Relaxed surfaces of In2SbSe (P4/mmm)

Miller indices refer to the conventional cell with roughly a = 4.2 Å, c = 6.1 Å. A slab's termination, or an adsorbate's site, needn't be the most stable one. Unless it was free, the lattice is the bulk crystal's, which may come from another functional.

A (110) slab with N added as an adsorbate (In6NSb3Se3), relaxed in RPBE with the first 8 atoms held:
13
Lattice="6.0524 0 0 0 6.1186 0 0 0 20.4586" pbc="T T F"
Sb 3.026 0 5.87
In 3.026 3.059 5.961
In 0 0 6.08
Se 0 3.059 6.062
Se 0 0 8.979
In 3.026 0 8.979
In 0 3.059 8.979
Sb 3.026 3.059 8.979
In 2.369 2.97 11.89
Se 5.72 3.391 11.884
In 6.02 0.665 12.004
Sb 3.319 5.74 11.963
N 1.99 0.996 12.698

A (110) slab with H added as an adsorbate (HIn6Sb3Se3), relaxed in RPBE with the first 8 atoms held:
13
Lattice="6.0524 0 0 0 6.1186 0 0 0 20.4586" pbc="T T F"
Sb 3.026 0 5.87
In 3.026 3.059 5.961
In 0 0 6.08
Se 0 3.059 6.062
Se 0 0 8.979
In 3.026 0 8.979
In 0 3.059 8.979
Sb 3.026 3.059 8.979
Se 0.005 3.105 11.886
In 0.003 6.002 11.894
In 2.938 3.105 11.986
Sb 3.038 0.057 12.545
H 3.041 0.022 14.281

A (110) slab with H added as an adsorbate (HIn6Sb3Se3), relaxed in RPBE with the first 8 atoms held:
13
Lattice="6.0524 0 0 0 6.1186 0 0 0 20.4586" pbc="T T F"
Sb 3.026 0 5.87
In 3.026 3.059 5.961
In 0 0 6.08
Se 0 3.059 6.062
Se 0 0 8.979
In 3.026 0 8.979
In 0 3.059 8.979
Sb 3.026 3.059 8.979
In 0 0.02 11.914
In 3.026 3.06 12.034
Sb 3.026 0.006 12.163
Se 0 3.071 12.657
H 0 3.067 14.143
